Relaxed structures from a DFT study of RhCl3 adsorbed on Si-terminated MnP-type RhSi(011) (axes b < a < c)

They can include metastable forms and reference structures, such as a clean host or a free molecule. Learned potentials proposed many of the starting structures, and made any amorphous part.

A slab (Cl3Rh49Si48), relaxed in rev-vdW-DF2 with the first 48 atoms held:
100
Lattice="13.2151 0 0 -5.5688 11.9845 0 0 0 25" pbc="T T F"
Si 12.645 1.027 6
Si 5.431 1.414 6
Si 7.949 4.023 6
Si 0.735 4.41 6
Si 3.253 7.019 6
Si 9.255 7.406 6
Si -1.443 10.016 6
Si 4.559 10.403 6
Rh 10.353 0.718 6.726
Rh 1.421 2.201 6.726
Rh 5.657 3.714 6.726
Rh 9.94 5.197 6.726
Rh 0.961 6.71 6.726
Rh 5.244 8.194 6.726
Rh -3.735 9.707 6.726
Rh 0.548 11.19 6.726
Rh 3.475 0.243 6.992
Rh 7.711 1.756 6.992
Rh -1.221 3.239 6.992
Rh 3.015 4.752 6.992
Rh 7.298 6.235 6.992
Rh -1.681 7.748 6.992
Rh 2.602 9.231 6.992
Rh 6.838 10.744 6.992
Si 3.701 2.543 7.718
Si 9.702 2.93 7.718
Si -0.995 5.539 7.718
Si 5.006 5.926 7.718
Si 7.524 8.535 7.718
Si 0.31 8.922 7.718
Si 2.828 11.531 7.718
Si -4.386 11.918 7.718
Si 0.161 2.173 8.795
Si 6.162 2.559 8.795
Si 8.68 5.169 8.795
Si 1.466 5.556 8.795
Si 3.984 8.165 8.795
Si -3.23 8.552 8.795
Si -0.712 11.161 8.795
Si 5.289 11.548 8.795
Rh 6.848 0.35 9.521
Rh 11.084 1.863 9.521
Rh 2.152 3.346 9.521
Rh 6.388 4.859 9.521
Rh -2.544 6.343 9.521
Rh 1.692 7.856 9.521
Rh 5.975 9.339 9.521
Rh -3.004 10.852 9.521
Rh 4.232 1.395 9.74
Rh 8.441 2.924 9.717
Rh -0.469 4.396 9.742
Rh 3.744 5.914 9.729
Rh 8.041 7.387 9.738
Rh -0.96 8.903 9.707
Rh 3.341 10.375 9.737
Rh 7.572 11.911 9.733
Si 9.111 0.714 10.453
Si 1.939 1.079 10.489
Si 4.437 3.704 10.478
Si 10.444 4.08 10.491
Si -0.269 6.71 10.464
Si 5.723 7.073 10.531
Si 8.259 9.697 10.47
Si 0.991 10.11 10.523
Si 2.31 6.797 11.633
Si 4.75 9.447 11.623
Si -2.31 9.806 11.649
Si 5.678 0.427 11.711
Si 11.727 0.812 11.668
Si 0.931 3.438 11.657
Si 7.021 3.8 11.664
Si 9.441 6.454 11.658
Rh 7.732 1.585 12.218
Rh 3.026 4.585 12.245
Rh -1.649 7.572 12.225
Rh 2.427 9.169 12.171
Rh 6.854 10.57 12.247
Rh 3.342 0.193 12.274
Rh -1.377 3.172 12.272
Rh 7.135 6.184 12.28
Rh 4.152 11.617 12.427
Rh 0.737 1.169 12.52
Rh 5.031 2.641 12.49
Rh 9.243 4.178 12.521
Rh 0.332 5.616 12.456
Rh 8.87 8.645 12.483
Rh 4.526 7.207 12.626
Rh -0.111 10.198 12.661
Si 9.933 1.941 13.042
Si 5.246 4.961 13.048
Si -4.12 10.94 13.021
Si 2.73 2.364 13.07
Si -1.97 5.352 13.058
Si 6.573 8.358 13.055
Si 0.537 7.842 13.203
Si 1.939 11.348 13.361
Rh 1.496 9.159 14.725
Cl 3.484 7.986 14.989
Cl -0.703 9.979 15.15
Cl 2.259 11.669 15.473

A slab (Cl3Rh49Si48), relaxed in rev-vdW-DF2 with the first 48 atoms held:
100
Lattice="13.2151 0 0 -5.5688 11.9845 0 0 0 25" pbc="T T F"
Si 12.645 1.027 6
Si 5.431 1.414 6
Si 7.949 4.023 6
Si 0.735 4.41 6
Si 3.253 7.019 6
Si 9.255 7.406 6
Si -1.443 10.016 6
Si 4.559 10.403 6
Rh 10.353 0.718 6.726
Rh 1.421 2.201 6.726
Rh 5.657 3.714 6.726
Rh 9.94 5.197 6.726
Rh 0.961 6.71 6.726
Rh 5.244 8.194 6.726
Rh -3.735 9.707 6.726
Rh 0.548 11.19 6.726
Rh 3.475 0.243 6.992
Rh 7.711 1.756 6.992
Rh -1.221 3.239 6.992
Rh 3.015 4.752 6.992
Rh 7.298 6.235 6.992
Rh -1.681 7.748 6.992
Rh 2.602 9.231 6.992
Rh 6.838 10.744 6.992
Si 3.701 2.543 7.718
Si 9.702 2.93 7.718
Si -0.995 5.539 7.718
Si 5.006 5.926 7.718
Si 7.524 8.535 7.718
Si 0.31 8.922 7.718
Si 2.828 11.531 7.718
Si -4.386 11.918 7.718
Si 0.161 2.173 8.795
Si 6.162 2.559 8.795
Si 8.68 5.169 8.795
Si 1.466 5.556 8.795
Si 3.984 8.165 8.795
Si -3.23 8.552 8.795
Si -0.712 11.161 8.795
Si 5.289 11.548 8.795
Rh 6.848 0.35 9.521
Rh 11.084 1.863 9.521
Rh 2.152 3.346 9.521
Rh 6.388 4.859 9.521
Rh -2.544 6.343 9.521
Rh 1.692 7.856 9.521
Rh 5.975 9.339 9.521
Rh -3.004 10.852 9.521
Rh 4.212 1.394 9.721
Rh 8.444 2.927 9.735
Rh -0.47 4.388 9.742
Rh 3.75 5.918 9.745
Rh 8.049 7.39 9.734
Rh -0.952 8.908 9.727
Rh 3.349 10.385 9.739
Rh 7.564 11.896 9.703
Si 9.116 0.715 10.46
Si 4.428 3.698 10.483
Si 10.449 4.09 10.49
Si -0.268 6.7 10.471
Si 5.767 7.072 10.491
Si 8.29 9.682 10.491
Si 1.052 10.07 10.482
Si 1.873 1.081 10.556
Si 5.629 0.473 11.64
Si 11.755 0.803 11.588
Si 4.741 9.41 11.649
Si -2.402 9.794 11.62
Si 0.935 3.391 11.683
Si 7.025 3.821 11.673
Si 9.419 6.521 11.687
Si 2.314 6.772 11.669
Rh 6.748 10.524 12.088
Rh 3.351 0.177 12.204
Rh -1.684 7.591 12.249
Rh 7.718 1.591 12.255
Rh -1.367 3.154 12.262
Rh 3.007 4.546 12.273
Rh 7.138 6.198 12.295
Rh 2.44 9.155 12.263
Rh 5.035 2.65 12.5
Rh 9.252 4.175 12.52
Rh 0.311 5.618 12.476
Rh 4.54 7.165 12.488
Rh -0.153 10.161 12.501
Rh 4.15 11.637 12.459
Rh 8.836 8.724 12.596
Rh 0.732 1.091 12.748
Si 9.941 1.944 13.009
Si -1.986 5.359 13.039
Si 0.547 7.933 13.033
Si 1.851 11.339 13.032
Si 2.748 2.303 13.088
Si 5.244 4.956 13.059
Si 6.542 8.345 13.269
Si -3.474 10.787 13.646
Rh 7.633 10.764 14.386
Cl 12.663 0.975 14.912
Cl 6.219 8.92 15.357
Cl -2.469 10.463 15.48

A slab (Cl3Rh49Si48), relaxed in rev-vdW-DF2 with the first 48 atoms held:
100
Lattice="13.2151 0 0 -5.5688 11.9845 0 0 0 25" pbc="T T F"
Si 12.645 1.027 6
Si 5.431 1.414 6
Si 7.949 4.023 6
Si 0.735 4.41 6
Si 3.253 7.019 6
Si 9.255 7.406 6
Si -1.443 10.016 6
Si 4.559 10.403 6
Rh 10.353 0.718 6.726
Rh 1.421 2.201 6.726
Rh 5.657 3.714 6.726
Rh 9.94 5.197 6.726
Rh 0.961 6.71 6.726
Rh 5.244 8.194 6.726
Rh -3.735 9.707 6.726
Rh 0.548 11.19 6.726
Rh 3.475 0.243 6.992
Rh 7.711 1.756 6.992
Rh -1.221 3.239 6.992
Rh 3.015 4.752 6.992
Rh 7.298 6.235 6.992
Rh -1.681 7.748 6.992
Rh 2.602 9.231 6.992
Rh 6.838 10.744 6.992
Si 3.701 2.543 7.718
Si 9.702 2.93 7.718
Si -0.995 5.539 7.718
Si 5.006 5.926 7.718
Si 7.524 8.535 7.718
Si 0.31 8.922 7.718
Si 2.828 11.531 7.718
Si -4.386 11.918 7.718
Si 0.161 2.173 8.795
Si 6.162 2.559 8.795
Si 8.68 5.169 8.795
Si 1.466 5.556 8.795
Si 3.984 8.165 8.795
Si -3.23 8.552 8.795
Si -0.712 11.161 8.795
Si 5.289 11.548 8.795
Rh 6.848 0.35 9.521
Rh 11.084 1.863 9.521
Rh 2.152 3.346 9.521
Rh 6.388 4.859 9.521
Rh -2.544 6.343 9.521
Rh 1.692 7.856 9.521
Rh 5.975 9.339 9.521
Rh -3.004 10.852 9.521
Rh 4.228 1.395 9.732
Rh 8.435 2.917 9.736
Rh -0.471 4.391 9.729
Rh 3.745 5.919 9.739
Rh 8.046 7.388 9.731
Rh -0.952 8.912 9.734
Rh 7.564 11.908 9.735
Rh 3.362 10.396 9.752
Si 9.156 0.709 10.487
Si 1.928 1.085 10.472
Si 4.424 3.702 10.477
Si 10.458 4.074 10.469
Si -0.264 6.699 10.492
Si 5.755 7.069 10.475
Si 8.251 9.693 10.487
Si 1.067 10.067 10.488
Si 7.003 3.761 11.629
Si 4.718 9.424 11.634
Si 5.647 0.411 11.673
Si 11.657 0.801 11.669
Si 0.919 3.467 11.663
Si 9.447 6.472 11.662
Si 2.304 6.792 11.672
Si -2.399 9.77 11.661
Rh 3.31 0.165 12.241
Rh 7.715 1.544 12.197
Rh 7.141 6.149 12.242
Rh 6.831 10.562 12.247
Rh -1.383 3.17 12.251
Rh 3.025 4.572 12.264
Rh -1.681 7.564 12.274
Rh 2.406 9.147 12.266
Rh 0.701 1.164 12.482
Rh 5.018 2.614 12.478
Rh 9.223 4.164 12.452
Rh 0.322 5.636 12.511
Rh 4.543 7.149 12.499
Rh 8.828 8.635 12.522
Rh -0.181 10.146 12.456
Rh 4.115 11.553 12.512
Si 2.71 2.336 13.029
Si 5.256 4.922 13.043
Si 6.533 8.319 13.041
Si -1.989 5.328 13.058
Si 0.545 7.944 13.081
Si -4.149 10.946 13.051
Si 9.983 2.003 13.185
Si 1.809 11.298 13.338
Rh 8.674 1.017 14.715
Cl 4.731 11.271 14.972
Cl 7.538 2.907 15.317
Cl 1.138 11.255 15.397

A slab (Cl3Rh49Si48), relaxed in rev-vdW-DF2 with the first 48 atoms held:
100
Lattice="13.2151 0 0 -5.5688 11.9845 0 0 0 25" pbc="T T F"
Si 12.645 1.027 6
Si 5.431 1.414 6
Si 7.949 4.023 6
Si 0.735 4.41 6
Si 3.253 7.019 6
Si 9.255 7.406 6
Si -1.443 10.016 6
Si 4.559 10.403 6
Rh 10.353 0.718 6.726
Rh 1.421 2.201 6.726
Rh 5.657 3.714 6.726
Rh 9.94 5.197 6.726
Rh 0.961 6.71 6.726
Rh 5.244 8.194 6.726
Rh -3.735 9.707 6.726
Rh 0.548 11.19 6.726
Rh 3.475 0.243 6.992
Rh 7.711 1.756 6.992
Rh -1.221 3.239 6.992
Rh 3.015 4.752 6.992
Rh 7.298 6.235 6.992
Rh -1.681 7.748 6.992
Rh 2.602 9.231 6.992
Rh 6.838 10.744 6.992
Si 3.701 2.543 7.718
Si 9.702 2.93 7.718
Si -0.995 5.539 7.718
Si 5.006 5.926 7.718
Si 7.524 8.535 7.718
Si 0.31 8.922 7.718
Si 2.828 11.531 7.718
Si -4.386 11.918 7.718
Si 0.161 2.173 8.795
Si 6.162 2.559 8.795
Si 8.68 5.169 8.795
Si 1.466 5.556 8.795
Si 3.984 8.165 8.795
Si -3.23 8.552 8.795
Si -0.712 11.161 8.795
Si 5.289 11.548 8.795
Rh 6.848 0.35 9.521
Rh 11.084 1.863 9.521
Rh 2.152 3.346 9.521
Rh 6.388 4.859 9.521
Rh -2.544 6.343 9.521
Rh 1.692 7.856 9.521
Rh 5.975 9.339 9.521
Rh -3.004 10.852 9.521
Rh 4.222 1.387 9.722
Rh 8.437 2.925 9.731
Rh -0.47 4.39 9.737
Rh 3.744 5.926 9.698
Rh 8.04 7.382 9.723
Rh -0.95 8.907 9.733
Rh 3.353 10.384 9.736
Rh 7.573 11.914 9.742
Si 4.45 3.706 10.44
Si 9.122 0.712 10.48
Si 1.936 1.082 10.496
Si 10.442 4.083 10.479
Si -0.259 6.678 10.524
Si 5.747 7.066 10.49
Si 8.253 9.689 10.485
Si 1.055 10.068 10.477
Si 0.931 3.447 11.645
Si 2.307 6.789 11.621
Si 5.604 0.458 11.661
Si 11.703 0.793 11.664
Si 6.95 3.81 11.701
Si 9.423 6.457 11.661
Si 4.744 9.444 11.674
Si -2.388 9.783 11.667
Rh 3.011 4.577 12.108
Rh 7.704 1.585 12.249
Rh -1.39 3.166 12.24
Rh 7.124 6.165 12.242
Rh 3.294 0.17 12.267
Rh -1.676 7.566 12.262
Rh 2.438 9.151 12.261
Rh 6.838 10.563 12.262
Rh 4.969 2.618 12.43
Rh 0.716 1.19 12.503
Rh 9.22 4.161 12.49
Rh 4.523 7.136 12.501
Rh 8.835 8.633 12.51
Rh -0.156 10.155 12.499
Rh 4.14 11.631 12.498
Rh 0.343 5.62 12.633
Si 9.933 1.958 13.049
Si -1.997 5.342 13.049
Si 1.838 11.337 13.036
Si 0.542 7.951 13.055
Si 6.525 8.31 13.07
Si -4.153 10.943 13.063
Si 2.708 2.339 13.234
Si 5.194 4.916 13.262
Rh 3.303 3.906 14.758
Cl 1.13 4.717 14.871
Cl 5.735 4.316 15.3
Cl 3.03 3.006 16.852

A slab (Cl3Rh49Si48), relaxed in rev-vdW-DF2 with the first 48 atoms held:
100
Lattice="13.2151 0 0 -5.5688 11.9845 0 0 0 25" pbc="T T F"
Si 12.645 1.027 6
Si 5.431 1.414 6
Si 7.949 4.023 6
Si 0.735 4.41 6
Si 3.253 7.019 6
Si 9.255 7.406 6
Si -1.443 10.016 6
Si 4.559 10.403 6
Rh 10.353 0.718 6.726
Rh 1.421 2.201 6.726
Rh 5.657 3.714 6.726
Rh 9.94 5.197 6.726
Rh 0.961 6.71 6.726
Rh 5.244 8.194 6.726
Rh -3.735 9.707 6.726
Rh 0.548 11.19 6.726
Rh 3.475 0.243 6.992
Rh 7.711 1.756 6.992
Rh -1.221 3.239 6.992
Rh 3.015 4.752 6.992
Rh 7.298 6.235 6.992
Rh -1.681 7.748 6.992
Rh 2.602 9.231 6.992
Rh 6.838 10.744 6.992
Si 3.701 2.543 7.718
Si 9.702 2.93 7.718
Si -0.995 5.539 7.718
Si 5.006 5.926 7.718
Si 7.524 8.535 7.718
Si 0.31 8.922 7.718
Si 2.828 11.531 7.718
Si -4.386 11.918 7.718
Si 0.161 2.173 8.795
Si 6.162 2.559 8.795
Si 8.68 5.169 8.795
Si 1.466 5.556 8.795
Si 3.984 8.165 8.795
Si -3.23 8.552 8.795
Si -0.712 11.161 8.795
Si 5.289 11.548 8.795
Rh 6.848 0.35 9.521
Rh 11.084 1.863 9.521
Rh 2.152 3.346 9.521
Rh 6.388 4.859 9.521
Rh -2.544 6.343 9.521
Rh 1.692 7.856 9.521
Rh 5.975 9.339 9.521
Rh -3.004 10.852 9.521
Rh 4.225 1.395 9.733
Rh 8.439 2.913 9.747
Rh -0.467 4.404 9.748
Rh 8.047 7.389 9.735
Rh 3.355 10.385 9.708
Rh 7.569 11.908 9.735
Rh 3.75 5.928 9.761
Rh -0.944 8.928 9.76
Si 9.11 0.709 10.493
Si 1.927 1.087 10.486
Si 4.433 3.701 10.489
Si 10.448 4.081 10.485
Si -0.281 6.705 10.51
Si 5.75 7.074 10.495
Si 8.243 9.696 10.482
Si 1.055 10.103 10.455
Si 2.276 6.768 11.637
Si 4.757 9.464 11.605
Si -2.414 9.752 11.631
Si 5.649 0.437 11.672
Si 11.718 0.808 11.667
Si 0.928 3.463 11.669
Si 7.01 3.767 11.675
Si 9.44 6.449 11.665
Rh 2.446 9.164 12.122
Rh 3.315 0.167 12.242
Rh 7.709 1.544 12.315
Rh -1.374 3.181 12.275
Rh 3.019 4.566 12.273
Rh 7.125 6.165 12.256
Rh -1.683 7.542 12.289
Rh 6.84 10.571 12.273
Rh 0.725 1.171 12.516
Rh 5.022 2.628 12.502
Rh 9.229 4.155 12.502
Rh 0.338 5.649 12.534
Rh 8.837 8.633 12.506
Rh -0.223 10.108 12.452
Rh 4.153 11.62 12.486
Rh 4.498 7.173 12.558
Si 6.537 8.338 13.031
Si -4.157 10.942 13.048
Si 9.945 1.942 13.054
Si 2.719 2.344 13.061
Si 5.243 4.948 13.057
Si -1.996 5.339 13.073
Si 0.523 7.938 13.194
Si 1.872 11.266 13.179
Cl 3.467 8.135 14.75
Rh 1.444 9.457 14.739
Cl -0.653 10.568 14.925
Cl 1.647 9.466 16.992
